Relaxed structures: KVN2

In KVN2, every V atom was replaced by P, Nb or Ta. Each began in the structure of KVN2, and the atoms and the lattice relaxed within its symmetry.

KVN2 (Fd-3m), unstable to distortion according to a learned potential, relaxed in mBEEF (VASP):
{"group": "Fd-3m", "origin": 2, "cell": {"a": 8.215}, "sites": [["K", "8a", 0.125, 0.125, 0.125], ["N", "16d", 0, 0, 0.5], ["V", "8b", 0.125, 0.125, 0.625]]}

KPN2 (Fd-3m), unstable to distortion according to a learned potential, relaxed in PBEsol (GPAW):
{"group": "Fd-3m", "origin": 2, "cell": {"a": 7.453}, "sites": [["K", "8a", 0.125, 0.125, 0.125], ["N", "16d", 0, 0, 0.5], ["P", "8b", 0.125, 0.125, 0.625]]}

KPN2 (Fd-3m), unstable to distortion according to a learned potential, relaxed in r2SCAN (VASP):
{"group": "Fd-3m", "origin": 2, "cell": {"a": 7.402}, "sites": [["K", "8a", 0.125, 0.125, 0.125], ["N", "16d", 0, 0, 0.5], ["P", "8b", 0.125, 0.125, 0.625]]}

KPN2 (Fd-3m), unstable to distortion according to a learned potential, relaxed in mBEEF (VASP):
{"group": "Fd-3m", "origin": 2, "cell": {"a": 7.397}, "sites": [["K", "8a", 0.125, 0.125, 0.125], ["N", "16d", 0, 0, 0.5], ["P", "8b", 0.125, 0.125, 0.625]]}

KNbN2 (Fd-3m), unstable to distortion according to a learned potential, relaxed in PBEsol (GPAW):
{"group": "Fd-3m", "origin": 2, "cell": {"a": 8.792}, "sites": [["K", "8a", 0.125, 0.125, 0.125], ["N", "16d", 0, 0, 0.5], ["Nb", "8b", 0.125, 0.125, 0.625]]}

KNbN2 (Fd-3m), unstable to distortion according to a learned potential, relaxed in r2SCAN (VASP):
{"group": "Fd-3m", "origin": 2, "cell": {"a": 8.839}, "sites": [["K", "8a", 0.125, 0.125, 0.125], ["N", "16d", 0, 0, 0.5], ["Nb", "8b", 0.125, 0.125, 0.625]]}

KNbN2 (Fd-3m), unstable to distortion according to a learned potential, relaxed in mBEEF (VASP):
{"group": "Fd-3m", "origin": 2, "cell": {"a": 8.793}, "sites": [["K", "8a", 0.125, 0.125, 0.125], ["N", "16d", 0, 0, 0.5], ["Nb", "8b", 0.125, 0.125, 0.625]]}

KTaN2 (Fd-3m), unstable to distortion according to a learned potential, relaxed in PBEsol (GPAW):
{"group": "Fd-3m", "origin": 2, "cell": {"a": 8.833}, "sites": [["K", "8a", 0.125, 0.125, 0.125], ["N", "16d", 0, 0, 0.5], ["Ta", "8b", 0.125, 0.125, 0.625]]}

KTaN2 (Fd-3m), unstable to distortion according to a learned potential, relaxed in mBEEF (VASP):
{"group": "Fd-3m", "origin": 2, "cell": {"a": 8.799}, "sites": [["K", "8a", 0.125, 0.125, 0.125], ["N", "16d", 0, 0, 0.5], ["Ta", "8b", 0.125, 0.125, 0.625]]}

KNbN2 (Fd-3m), held on the lattice of KVN2, relaxed in HSE06 (VASP):
{"group": "Fd-3m", "origin": 2, "cell": {"a": 8.176}, "sites": [["K", "8a", 0.125, 0.125, 0.125], ["N", "16d", 0, 0, 0.5], ["Nb", "8b", 0.125, 0.125, 0.625]]}

KNbN2 (Fd-3m), held on the lattice of KVN2, relaxed in PBEsol (GPAW):
{"group": "Fd-3m", "origin": 2, "cell": {"a": 8.202}, "sites": [["K", "8a", 0.125, 0.125, 0.125], ["N", "16d", 0, 0, 0.5], ["Nb", "8b", 0.125, 0.125, 0.625]]}

KNbN2 (Fd-3m), held on the lattice of KVN2, relaxed in r2SCAN (VASP):
{"group": "Fd-3m", "origin": 2, "cell": {"a": 8.218}, "sites": [["K", "8a", 0.125, 0.125, 0.125], ["N", "16d", 0, 0, 0.5], ["Nb", "8b", 0.125, 0.125, 0.625]]}

KNbN2 (Fd-3m), held on the lattice of KVN2, relaxed in mBEEF (VASP):
{"group": "Fd-3m", "origin": 2, "cell": {"a": 8.215}, "sites": [["K", "8a", 0.125, 0.125, 0.125], ["N", "16d", 0, 0, 0.5], ["Nb", "8b", 0.125, 0.125, 0.625]]}
